Relaxed structures from a DFT study of Cu at the coincidence interface of Mo(110) with O-terminated α-quartz SiO2(0001)

They can include metastable forms and reference structures, such as a clean host or a free molecule. Learned potentials proposed many of the starting structures, and made any amorphous part.

A periodic cell (CuMo101O72Si30), relaxed in r2SCAN with the first 35 atoms held:
204
Lattice="-5.4572 7.7176 0 -11.8239 -5.1451 0 0.0711 -0.8247 23.7967" pbc="T T T"
Mo -11.497 -1.322 0.016
Mo -6.066 6.372 0.036
Mo -10.755 -3.882 0.142
Mo -14.227 -1.244 0.085
Mo -3.311 -1.147 0.101
Mo -9.755 1.146 0.109
Mo -10.728 4.047 0.104
Mo -8.928 -1.288 0.152
Mo -15.163 1.236 0.177
Mo -4.249 1.394 0.173
Mo -5.194 3.97 0.153
Si -12.531 -2.792 21.05
Si -7.523 -2.19 21.165
Si -2.848 -1.933 21.163
Si -14.877 1.474 21.179
Si -10.098 1.715 21.177
Si -5.642 1.717 21.191
O -11.284 -2.181 21.86
O -13.486 1.748 22.001
O -7.02 1.66 22.048
O -8.462 -3.113 22.134
O -4.182 -2.129 22.053
O -1.855 1.932 22.136
O -6.837 -1.115 22.19
O -10.925 0.724 22.181
O -9.459 2.805 22.216
O -1.784 -1.354 22.317
O -4.506 1.902 22.337
O -16.039 1.476 22.351
Mo -13.236 3.101 23.634
Mo -7.103 0.399 23.694
Mo -1.542 0.508 23.728
Mo -12.432 0.595 23.664
Mo -7.851 2.904 23.659
Mo -5.852 -2.061 23.792
Mo -11.585 2.621 2.143
Mo -11.58 -5.105 2.208
Mo -9.722 -2.565 2.226
Mo -13.321 0.016 2.229
Mo -10.665 0.046 2.243
Mo -7.889 -0.004 2.248
Mo -5.203 0.037 2.208
Mo -14.247 2.587 2.199
Mo -8.794 2.593 2.157
Mo -6.12 2.617 2.205
Mo -3.34 2.595 2.225
Mo -9.714 5.158 2.215
Mo -7.018 5.182 2.21
Mo -12.468 -2.542 2.253
Mo -7.018 -2.51 2.251
Mo -2.427 0.028 2.281
Mo -4.252 5.176 2.263
Mo -9.74 1.324 4.439
Mo -10.622 3.879 4.437
Mo -7.913 3.882 4.448
Mo -10.626 -3.838 4.47
Mo -14.27 -1.25 4.477
Mo -11.541 -1.274 4.476
Mo -6.081 -1.273 4.452
Mo -3.367 -1.256 4.463
Mo -8.83 -1.244 4.462
Mo -15.181 1.319 4.457
Mo -12.448 1.321 4.46
Mo -7.005 1.315 4.451
Mo -4.274 1.314 4.469
Mo -1.543 1.314 4.461
Mo -13.351 3.882 4.454
Mo -5.185 3.878 4.465
Mo -6.083 6.443 4.475
Mo -11.537 -5.104 6.678
Mo -9.719 -2.551 6.689
Mo -12.45 -2.541 6.672
Mo -6.999 -2.546 6.677
Mo -13.367 0.019 6.676
Mo -10.633 0.04 6.681
Mo -7.908 0.024 6.673
Mo -5.178 0.031 6.681
Mo -2.444 0.018 6.679
Mo -14.278 2.601 6.694
Mo -11.549 2.602 6.693
Mo -8.817 2.61 6.684
Mo -6.091 2.604 6.685
Mo -3.359 2.601 6.687
Mo -9.727 5.161 6.689
Mo -6.996 5.174 6.689
Mo -4.259 5.168 6.701
Mo -10.625 -3.8 8.928
Mo -14.278 -1.281 8.941
Mo -6.073 -1.281 8.906
Mo -3.373 -1.27 8.924
Mo -11.532 -1.212 8.923
Mo -8.858 -1.232 8.915
Mo -15.179 1.315 8.915
Mo -12.454 1.313 8.89
Mo -9.71 1.325 8.932
Mo -7.016 1.333 8.899
Mo -4.222 1.282 8.899
Mo -1.551 1.281 8.916
Mo -10.626 3.874 8.949
Mo -5.166 3.895 8.946
Mo -6.083 6.463 8.885
Mo -13.375 3.884 8.961
Mo -7.922 3.901 8.954
Cu -12.461 -2.53 10.839
Mo -11.542 2.462 10.949
Mo -7 5.331 10.945
Mo -11.472 -5.112 11.046
Mo -7.893 -0.012 10.97
Mo -5.193 0.049 10.954
Mo -7.113 -2.384 11.11
Mo -13.427 0.068 11.076
Mo -5.974 2.431 11.054
Mo -4.298 5.177 11.144
Mo -2.246 0.136 11.209
Mo -14.236 2.608 11.155
Mo -3.502 2.571 11.234
Mo -9.601 -2.505 11.252
Mo -10.835 -0.079 11.257
Mo -8.804 2.762 11.254
Mo -9.77 4.987 11.261
O -4.074 -0.827 12.49
O -10.172 -4.141 12.56
O -14.727 -0.926 12.555
O -8.975 0.812 12.558
O -12.709 2.747 12.697
O -7.202 2.852 12.714
O -5.818 5.072 12.685
O -5.874 -2.783 12.801
O -10.176 -1.374 12.916
O -12.459 0.075 12.924
O -0.624 0.069 12.879
O -2.963 1.386 12.867
Si -3.682 0.198 13.713
Si -11.929 3.728 13.729
Si -6.473 3.964 13.662
Si -11.158 -4.739 13.79
Si -13.579 -0.74 13.761
Si -9.308 -0.268 13.752
O -13.002 -2.139 14.277
O -15.738 1.745 14.33
O -7.999 -0.893 14.47
O -10.741 2.962 14.528
O -5.302 3.238 14.499
O -4.943 0.661 14.603
O -2.647 -0.531 14.701
O -7.52 4.613 14.694
O -7.537 -3.444 14.819
O -10.191 0.418 14.906
O -14.198 -0.098 15.101
O -11.499 -3.938 15.151
Si -5.402 1.948 15.463
Si -7.797 -2.052 15.593
Si -10.528 1.808 15.645
Si -8.07 5.836 15.576
Si -12.501 -2.775 15.667
Si -15.222 1.011 15.664
O -4.091 -2.301 16.043
O -6.905 1.718 15.978
O -4.672 5.513 16.42
O -9.122 -2.182 16.478
O -11.869 1.59 16.486
O -11.684 -1.755 16.618
O -6.567 -1.728 16.568
O -1.916 1.843 16.561
O -14.433 1.947 16.723
O -9.345 2.195 16.671
O -4.488 2.242 16.74
O -7.167 6.151 16.867
Si -5.127 -1.975 17.227
Si -7.872 1.909 17.253
Si -10.335 -1.909 17.495
Si -13.045 1.826 17.55
Si -3.108 2.335 17.544
Si -5.707 6.064 17.534
O -11.576 -5.369 18.048
O -4.7 -0.609 17.963
O -14.739 -1.303 18.082
O -7.789 0.564 18.152
O -7.443 3.168 18.168
O -10.556 4.515 18.278
O -10.105 -0.558 18.357
O -12.793 3.201 18.367
O -10.416 -3.126 18.532
O -13.073 0.604 18.601
O -3.231 1.38 18.834
O -5.791 5.101 18.814
Si -10.955 -4.462 19.221
Si -8.779 -0.167 19.206
Si -13.912 -0.593 19.277
Si -4.076 0.082 19.27
Si -11.526 3.672 19.261
Si -6.688 3.902 19.39
O -12.974 -1.699 19.95
O -8.194 -1.514 19.863
O -10.852 2.366 19.909
O -3.002 -0.872 19.981
O -15.194 2.566 20.032
O -5.656 2.942 20.154
O -12.135 -4.151 20.27
O -5.283 0.415 20.299
O -14.858 0.03 20.437
O -8.988 0.82 20.444
O -6.402 -3.135 20.528
O -7.76 4.429 20.48

A periodic cell (CuMo100O72Si30), relaxed in r2SCAN with the first 35 atoms held:
203
Lattice="-5.4572 7.7176 0 -11.8239 -5.1451 0 0.0711 -0.8247 23.7967" pbc="T T T"
Mo -11.497 -1.322 0.016
Mo -6.066 6.372 0.036
Mo -10.755 -3.882 0.142
Mo -14.227 -1.244 0.085
Mo -3.311 -1.147 0.101
Mo -9.755 1.146 0.109
Mo -10.728 4.047 0.104
Mo -8.928 -1.288 0.152
Mo -15.163 1.236 0.177
Mo -4.249 1.394 0.173
Mo -5.194 3.97 0.153
Si -12.531 -2.792 21.05
Si -7.523 -2.19 21.165
Si -2.848 -1.933 21.163
Si -14.877 1.474 21.179
Si -10.098 1.715 21.177
Si -5.642 1.717 21.191
O -11.284 -2.181 21.86
O -13.486 1.748 22.001
O -7.02 1.66 22.048
O -8.462 -3.113 22.134
O -4.182 -2.129 22.053
O -1.855 1.932 22.136
O -6.837 -1.115 22.19
O -10.925 0.724 22.181
O -9.459 2.805 22.216
O -1.784 -1.354 22.317
O -4.506 1.902 22.337
O -16.039 1.476 22.351
Mo -13.236 3.101 23.634
Mo -7.103 0.399 23.694
Mo -1.542 0.508 23.728
Mo -12.432 0.595 23.664
Mo -7.851 2.904 23.659
Mo -5.852 -2.061 23.792
Mo -11.584 2.623 2.143
Mo -11.58 -5.104 2.21
Mo -9.722 -2.567 2.229
Mo -13.319 0.014 2.231
Mo -10.661 0.046 2.247
Mo -7.886 -0.006 2.249
Mo -5.199 0.037 2.213
Mo -14.243 2.586 2.199
Mo -8.79 2.592 2.159
Mo -6.117 2.617 2.209
Mo -3.336 2.592 2.228
Mo -9.71 5.156 2.217
Mo -7.016 5.183 2.214
Mo -12.467 -2.541 2.253
Mo -7.014 -2.51 2.256
Mo -2.425 0.028 2.286
Mo -4.25 5.176 2.265
Mo -9.738 1.32 4.439
Mo -10.612 3.878 4.445
Mo -10.622 -3.832 4.463
Mo -14.263 -1.252 4.481
Mo -11.538 -1.281 4.48
Mo -6.073 -1.274 4.453
Mo -3.359 -1.258 4.47
Mo -8.827 -1.242 4.468
Mo -15.182 1.322 4.458
Mo -12.44 1.318 4.463
Mo -7.001 1.313 4.46
Mo -4.267 1.309 4.476
Mo -1.538 1.311 4.474
Mo -13.348 3.883 4.456
Mo -7.907 3.881 4.458
Mo -5.177 3.874 4.464
Mo -6.08 6.444 4.483
Mo -11.542 -5.105 6.688
Mo -9.721 -2.552 6.698
Mo -12.446 -2.544 6.698
Mo -6.986 -2.548 6.674
Mo -13.355 0.013 6.676
Mo -10.633 0.032 6.703
Mo -7.901 0.02 6.672
Mo -5.156 0.022 6.7
Mo -2.436 0.021 6.701
Mo -14.272 2.601 6.681
Mo -11.542 2.601 6.693
Mo -8.813 2.604 6.688
Mo -6.076 2.599 6.679
Mo -3.354 2.6 6.704
Mo -9.713 5.167 6.697
Mo -6.983 5.17 6.696
Mo -4.255 5.164 6.693
Mo -10.617 -3.812 8.923
Mo -14.273 -1.265 8.932
Mo -6.064 -1.271 8.908
Mo -8.843 -1.241 8.914
Mo -15.17 1.315 8.874
Mo -12.453 1.318 8.879
Mo -9.71 1.304 8.93
Mo -6.999 1.331 8.899
Mo -4.216 1.274 8.889
Mo -13.368 3.881 8.944
Mo -7.913 3.858 8.934
Mo -6.073 6.476 8.872
Mo -11.569 -1.258 9.024
Mo -3.285 -1.294 9.006
Mo -1.53 1.328 9.015
Mo -10.614 3.89 8.959
Mo -5.166 3.905 8.957
Mo -11.542 2.48 10.938
Cu -7.108 5.259 10.927
Mo -11.485 -5.142 10.974
Mo -7.873 -0.022 10.971
Mo -5.204 0.063 10.97
Mo -5.954 2.426 11.043
Mo -7.097 -2.393 11.088
Mo -13.432 0.098 11.057
Mo -14.245 2.596 11.138
Mo -4.277 5.255 11.086
Mo -9.598 -2.482 11.227
Mo -10.773 -0.004 11.191
Mo -2.331 0.176 11.17
Mo -3.425 2.539 11.182
Mo -8.81 2.777 11.224
Mo -9.803 4.976 11.293
O -10.219 -4.116 12.524
O -14.7 -0.958 12.491
O -4.069 -0.824 12.511
O -5.776 5.049 12.525
O -8.922 0.799 12.571
O -12.726 2.758 12.676
O -7.22 2.886 12.658
O -5.877 -2.783 12.813
O -0.663 0.054 12.778
O -10.181 -1.373 12.873
O -12.443 0.024 12.857
O -2.964 1.413 12.864
Si -6.48 4.036 13.556
Si -11.212 -4.743 13.726
Si -13.572 -0.754 13.717
Si -9.31 -0.288 13.736
Si -3.708 0.241 13.708
Si -11.938 3.718 13.725
O -13.019 -2.139 14.276
O -15.798 1.733 14.273
O -8.016 -0.923 14.47
O -5.004 0.726 14.533
O -10.755 2.939 14.515
O -5.359 3.309 14.469
O -7.538 4.747 14.534
O -7.55 -3.469 14.817
O -2.697 -0.432 14.757
O -10.205 0.396 14.884
O -14.193 -0.058 15.025
O -11.555 -3.971 15.103
Si -5.437 2.008 15.417
Si -8.072 5.879 15.537
Si -7.798 -2.075 15.592
Si -15.229 1.031 15.607
Si -10.54 1.782 15.631
Si -12.513 -2.788 15.655
O -4.065 -2.318 16.035
O -6.924 1.759 15.966
O -4.641 5.511 16.403
O -9.105 -2.204 16.5
O -6.548 -1.753 16.54
O -11.88 1.564 16.471
O -11.666 -1.779 16.59
O -1.914 1.846 16.571
O -14.433 1.971 16.66
O -9.364 2.173 16.662
O -4.485 2.269 16.676
O -7.137 6.132 16.817
Si -5.115 -2.004 17.213
Si -7.89 1.902 17.247
Si -10.335 -1.922 17.493
Si -13.065 1.824 17.519
Si -3.129 2.335 17.523
Si -5.69 6.048 17.509
O -11.573 -5.389 18.05
O -4.708 -0.642 17.966
O -14.762 -1.313 18.086
O -7.797 0.544 18.128
O -7.474 3.149 18.183
O -12.802 3.191 18.348
O -10.554 4.479 18.257
O -10.115 -0.567 18.352
O -10.431 -3.134 18.532
O -13.113 0.602 18.571
O -3.272 1.372 18.803
O -5.794 5.074 18.778
Si -10.964 -4.472 19.221
Si -8.788 -0.169 19.198
Si -11.538 3.66 19.248
Si -13.927 -0.598 19.272
Si -4.092 0.07 19.265
Si -6.695 3.893 19.383
O -12.979 -1.697 19.949
O -8.212 -1.509 19.873
O -10.88 2.359 19.922
O -3.006 -0.865 19.986
O -15.198 2.566 20.035
O -5.66 2.94 20.152
O -12.145 -4.153 20.268
O -5.293 0.412 20.297
O -14.862 0.03 20.438
O -8.988 0.838 20.422
O -6.407 -3.124 20.501
O -7.755 4.435 20.476

A periodic cell (CuMo100O72Si30), relaxed in r2SCAN with the first 35 atoms held:
203
Lattice="-5.4572 7.7176 0 -11.8239 -5.1451 0 0.0711 -0.8247 23.7967" pbc="T T T"
Mo -11.497 -1.322 0.016
Mo -6.066 6.372 0.036
Mo -10.755 -3.882 0.142
Mo -14.227 -1.244 0.085
Mo -3.311 -1.147 0.101
Mo -9.755 1.146 0.109
Mo -10.728 4.047 0.104
Mo -8.928 -1.288 0.152
Mo -15.163 1.236 0.177
Mo -4.249 1.394 0.173
Mo -5.194 3.97 0.153
Si -12.531 -2.792 21.05
Si -7.523 -2.19 21.165
Si -2.848 -1.933 21.163
Si -14.877 1.474 21.179
Si -10.098 1.715 21.177
Si -5.642 1.717 21.191
O -11.284 -2.181 21.86
O -13.486 1.748 22.001
O -7.02 1.66 22.048
O -8.462 -3.113 22.134
O -4.182 -2.129 22.053
O -1.855 1.932 22.136
O -6.837 -1.115 22.19
O -10.925 0.724 22.181
O -9.459 2.805 22.216
O -1.784 -1.354 22.317
O -4.506 1.902 22.337
O -16.039 1.476 22.351
Mo -13.236 3.101 23.634
Mo -7.103 0.399 23.694
Mo -1.542 0.508 23.728
Mo -12.432 0.595 23.664
Mo -7.851 2.904 23.659
Mo -5.852 -2.061 23.792
Mo -11.586 2.62 2.148
Mo -11.581 -5.104 2.209
Mo -9.726 -2.564 2.23
Mo -13.322 0.015 2.232
Mo -10.666 0.046 2.249
Mo -5.206 0.039 2.209
Mo -14.249 2.587 2.202
Mo -8.799 2.594 2.16
Mo -6.125 2.616 2.209
Mo -3.339 2.596 2.229
Mo -9.717 5.158 2.217
Mo -7.02 5.182 2.21
Mo -12.468 -2.543 2.254
Mo -7.021 -2.511 2.256
Mo -7.893 -0.005 2.254
Mo -2.431 0.029 2.286
Mo -4.256 5.175 2.263
Mo -9.747 1.323 4.447
Mo -10.628 3.881 4.448
Mo -10.634 -3.838 4.475
Mo -14.273 -1.257 4.472
Mo -11.546 -1.273 4.49
Mo -6.084 -1.271 4.461
Mo -3.37 -1.253 4.462
Mo -8.838 -1.241 4.471
Mo -15.181 1.316 4.46
Mo -12.45 1.319 4.47
Mo -7.012 1.315 4.453
Mo -4.279 1.311 4.476
Mo -1.545 1.317 4.466
Mo -13.359 3.886 4.455
Mo -7.925 3.882 4.456
Mo -5.188 3.875 4.466
Mo -6.09 6.444 4.478
Mo -11.55 -5.099 6.678
Mo -12.452 -2.537 6.701
Mo -9.725 -2.55 6.71
Mo -7.013 -2.546 6.675
Mo -13.363 0.017 6.687
Mo -10.642 0.036 6.708
Mo -7.928 0.029 6.692
Mo -5.187 0.031 6.681
Mo -2.446 0.024 6.699
Mo -14.282 2.602 6.688
Mo -11.561 2.601 6.701
Mo -8.832 2.603 6.695
Mo -6.104 2.603 6.682
Mo -3.357 2.6 6.695
Mo -9.734 5.164 6.692
Mo -7.004 5.172 6.688
Mo -4.265 5.166 6.69
Mo -10.631 -3.819 8.924
Mo -14.285 -1.27 8.937
Mo -6.091 -1.285 8.905
Mo -3.377 -1.258 8.922
Mo -8.865 -1.228 8.907
Mo -15.192 1.319 8.873
Mo -12.463 1.302 8.882
Mo -7.027 1.318 8.901
Mo -4.236 1.287 8.898
Mo -10.636 3.904 8.941
Mo -5.174 3.896 8.929
Mo -6.087 6.456 8.872
Mo -11.556 -1.264 9.034
Mo -9.793 1.341 9.018
Mo -1.518 1.322 9.01
Mo -13.373 3.871 8.979
Mo -7.934 3.88 8.96
Mo -7.002 5.307 10.931
Mo -11.478 -5.139 11.034
Mo -7.88 -0.031 10.989
Mo -13.424 0.106 10.998
Mo -5.216 0.051 10.955
Mo -5.988 2.432 11.033
Cu -11.45 2.513 10.95
Mo -7.136 -2.387 11.096
Mo -14.246 2.538 11.115
Mo -4.285 5.197 11.117
Mo -9.674 -2.476 11.212
Mo -10.739 -0.12 11.218
Mo -2.302 0.06 11.151
Mo -3.511 2.535 11.206
Mo -9.756 4.964 11.239
Mo -8.763 2.774 11.292
O -10.207 -4.115 12.504
O -14.689 -0.955 12.498
O -4.134 -0.826 12.505
O -8.975 0.805 12.577
O -12.774 2.737 12.595
O -5.869 -2.849 12.732
O -7.193 2.829 12.73
O -5.799 5.041 12.654
O -12.409 0.031 12.794
O -0.635 0.095 12.832
O -2.954 1.375 12.831
O -10.166 -1.401 12.925
Si -11.959 3.66 13.642
Si -13.538 -0.731 13.686
Si -3.679 0.203 13.697
Si -6.458 3.956 13.655
Si -11.175 -4.709 13.756
Si -9.303 -0.292 13.758
O -12.98 -2.112 14.258
O -15.743 1.778 14.287
O -10.778 2.884 14.447
O -7.982 -0.911 14.46
O -5.283 3.244 14.498
O -4.917 0.675 14.615
O -2.635 -0.533 14.672
O -7.505 4.618 14.675
O -7.531 -3.47 14.755
O -10.195 0.372 14.918
O -14.144 -0.024 15.001
O -11.52 -3.935 15.129
Si -5.395 1.957 15.466
Si -12.506 -2.761 15.65
Si -7.783 -2.094 15.56
Si -15.194 1.04 15.607
Si -10.533 1.785 15.615
Si -8.051 5.842 15.558
O -4.062 -2.303 16.045
O -6.902 1.725 15.963
O -9.111 -2.218 16.448
O -4.627 5.522 16.381
O -6.554 -1.781 16.542
O -11.856 1.589 16.487
O -1.934 1.863 16.528
O -11.676 -1.766 16.611
O -9.34 2.206 16.617
O -14.413 1.966 16.681
O -4.505 2.258 16.758
O -7.127 6.161 16.832
Si -5.116 -1.993 17.219
Si -7.88 1.913 17.232
Si -10.317 -1.926 17.473
Si -13.042 1.833 17.535
Si -3.111 2.337 17.539
Si -5.67 6.052 17.502
O -11.549 -5.389 18.048
O -4.715 -0.621 17.961
O -14.734 -1.306 18.082
O -7.798 0.566 18.13
O -7.464 3.165 18.163
O -10.09 -0.573 18.332
O -10.543 4.501 18.275
O -12.791 3.204 18.359
O -10.403 -3.137 18.517
O -13.085 0.611 18.587
O -3.224 1.365 18.816
O -5.771 5.068 18.766
Si -10.948 -4.465 19.216
Si -8.778 -0.167 19.194
Si -13.911 -0.589 19.275
Si -4.081 0.077 19.262
Si -11.526 3.671 19.257
Si -6.686 3.897 19.372
O -8.192 -1.508 19.864
O -10.864 2.364 19.915
O -12.972 -1.69 19.956
O -3.008 -0.873 19.98
O -15.189 2.573 20.04
O -5.662 2.937 20.147
O -12.135 -4.143 20.256
O -5.282 0.417 20.295
O -14.86 0.034 20.432
O -8.993 0.824 20.428
O -6.402 -3.13 20.52
O -7.745 4.44 20.468

A periodic cell (CuMo100O72Si30), relaxed in r2SCAN with the first 35 atoms held:
203
Lattice="-5.4572 7.7176 0 -11.8239 -5.1451 0 0.0711 -0.8247 23.7967" pbc="T T T"
Mo -11.497 -1.322 0.016
Mo -6.066 6.372 0.036
Mo -10.755 -3.882 0.142
Mo -14.227 -1.244 0.085
Mo -3.311 -1.147 0.101
Mo -9.755 1.146 0.109
Mo -10.728 4.047 0.104
Mo -8.928 -1.288 0.152
Mo -15.163 1.236 0.177
Mo -4.249 1.394 0.173
Mo -5.194 3.97 0.153
Si -12.531 -2.792 21.05
Si -7.523 -2.19 21.165
Si -2.848 -1.933 21.163
Si -14.877 1.474 21.179
Si -10.098 1.715 21.177
Si -5.642 1.717 21.191
O -11.284 -2.181 21.86
O -13.486 1.748 22.001
O -7.02 1.66 22.048
O -8.462 -3.113 22.134
O -4.182 -2.129 22.053
O -1.855 1.932 22.136
O -6.837 -1.115 22.19
O -10.925 0.724 22.181
O -9.459 2.805 22.216
O -1.784 -1.354 22.317
O -4.506 1.902 22.337
O -16.039 1.476 22.351
Mo -13.236 3.101 23.634
Mo -7.103 0.399 23.694
Mo -1.542 0.508 23.728
Mo -12.432 0.595 23.664
Mo -7.851 2.904 23.659
Mo -5.852 -2.061 23.792
Mo -11.584 2.618 2.144
Mo -11.582 -5.106 2.209
Mo -9.725 -2.566 2.226
Mo -13.321 0.013 2.233
Mo -10.664 0.044 2.246
Mo -5.204 0.036 2.21
Mo -14.247 2.586 2.201
Mo -8.795 2.592 2.16
Mo -6.12 2.615 2.205
Mo -3.34 2.594 2.225
Mo -9.715 5.157 2.217
Mo -7.02 5.18 2.212
Mo -12.467 -2.544 2.255
Mo -7.019 -2.514 2.253
Mo -7.89 -0.007 2.251
Mo -2.429 0.028 2.285
Mo -4.255 5.176 2.262
Mo -9.741 1.318 4.446
Mo -7.008 1.31 4.45
Mo -13.355 3.876 4.45
Mo -10.62 3.875 4.445
Mo -7.915 3.876 4.448
Mo -10.631 -3.84 4.475
Mo -14.267 -1.251 4.474
Mo -11.542 -1.28 4.483
Mo -6.08 -1.275 4.457
Mo -3.37 -1.259 4.465
Mo -8.832 -1.249 4.468
Mo -15.184 1.314 4.46
Mo -12.445 1.315 4.461
Mo -4.274 1.311 4.478
Mo -1.547 1.316 4.465
Mo -5.182 3.871 4.468
Mo -6.088 6.443 4.475
Mo -11.553 -5.102 6.68
Mo -9.725 -2.563 6.696
Mo -7.001 -2.557 6.671
Mo -12.457 -2.547 6.7
Mo -13.365 0.01 6.684
Mo -10.645 0.02 6.699
Mo -7.91 0.015 6.676
Mo -5.187 0.031 6.681
Mo -2.443 0.022 6.697
Mo -14.274 2.597 6.684
Mo -11.551 2.592 6.694
Mo -8.805 2.587 6.703
Mo -6.097 2.599 6.684
Mo -3.356 2.593 6.696
Mo -9.726 5.16 6.686
Mo -7.004 5.174 6.685
Mo -4.262 5.165 6.686
Mo -10.63 -3.816 8.93
Mo -14.293 -1.272 8.941
Mo -6.094 -1.316 8.884
Mo -3.407 -1.252 8.933
Mo -8.872 -1.244 8.903
Mo -15.192 1.322 8.895
Mo -12.448 1.301 8.883
Mo -9.709 1.302 8.941
Mo -4.224 1.294 8.895
Mo -10.625 3.864 8.936
Mo -7.933 3.895 8.942
Mo -5.177 3.913 8.921
Mo -6.088 6.459 8.864
Mo -11.575 -1.272 9.015
Mo -6.959 1.302 8.957
Mo -1.536 1.308 8.998
Mo -13.372 3.868 8.965
Mo -7.934 -0.026 10.927
Cu -5.206 -0.016 10.933
Mo -7.001 5.307 10.941
Mo -11.514 -5.117 11.034
Mo -13.433 0.072 11.048
Mo -11.522 2.449 10.954
Mo -5.977 2.532 10.998
Mo -7.107 -2.38 11.068
Mo -2.273 0.03 11.142
Mo -14.227 2.574 11.134
Mo -4.29 5.218 11.12
Mo -9.582 -2.481 11.221
Mo -10.809 -0.034 11.221
Mo -3.567 2.526 11.155
Mo -8.796 2.796 11.261
Mo -9.732 5.013 11.258
O -10.184 -4.121 12.496
O -14.714 -0.97 12.493
O -4.029 -0.942 12.477
O -8.935 0.823 12.555
O -3.02 1.325 12.733
O -12.709 2.715 12.693
O -7.184 2.854 12.718
O -5.787 5.069 12.664
O -5.907 -2.786 12.761
O -12.435 -0.053 12.847
O -10.151 -1.375 12.886
O -0.626 0.129 12.863
Si -3.719 0.151 13.633
Si -13.589 -0.792 13.716
Si -9.305 -0.259 13.732
Si -11.948 3.732 13.709
Si -6.457 3.976 13.654
Si -11.145 -4.698 13.76
O -13.098 -2.192 14.308
O -15.739 1.772 14.292
O -8.009 -0.875 14.48
O -4.992 0.663 14.482
O -10.756 2.993 14.528
O -5.291 3.256 14.5
O -2.679 -0.468 14.703
O -7.502 4.67 14.655
O -7.574 -3.434 14.779
O -10.221 0.435 14.856
O -14.169 -0.053 15.021
O -11.442 -3.887 15.123
Si -5.372 1.927 15.413
Si -7.797 -2.05 15.581
Si -15.2 1.033 15.615
Si -10.52 1.819 15.624
Si -8.052 5.883 15.553
Si -12.478 -2.773 15.675
O -6.851 1.709 15.992
O -4.048 -2.296 16.054
O -4.631 5.519 16.39
O -9.094 -2.17 16.505
O -6.537 -1.755 16.524
O -11.836 1.604 16.503
O -11.654 -1.71 16.573
O -9.305 2.184 16.617
O -4.381 2.167 16.64
O -1.806 1.802 16.651
O -14.405 1.964 16.673
O -7.122 6.192 16.826
Si -5.113 -1.994 17.217
Si -7.851 1.894 17.24
Si -10.333 -1.89 17.489
Si -13.04 1.828 17.535
Si -3.067 2.299 17.539
Si -5.672 6.059 17.507
O -4.72 -0.63 17.975
O -11.529 -5.393 18.055
O -14.741 -1.329 18.07
O -7.789 0.546 18.137
O -7.451 3.148 18.174
O -10.556 4.486 18.257
O -10.113 -0.547 18.364
O -12.806 3.195 18.372
O -10.443 -3.115 18.515
O -13.093 0.595 18.572
O -3.258 1.372 18.839
O -5.784 5.074 18.768
Si -10.948 -4.456 19.222
Si -8.781 -0.164 19.205
Si -13.924 -0.599 19.263
Si -4.093 0.071 19.274
Si -11.533 3.667 19.255
Si -6.685 3.896 19.379
O -8.209 -1.511 19.872
O -10.869 2.363 19.918
O -12.983 -1.693 19.957
O -3.009 -0.872 19.983
O -15.187 2.59 20.052
O -5.654 2.942 20.153
O -12.141 -4.147 20.26
O -5.296 0.408 20.305
O -14.869 0.041 20.416
O -8.981 0.837 20.433
O -6.399 -3.121 20.512
O -7.748 4.438 20.471
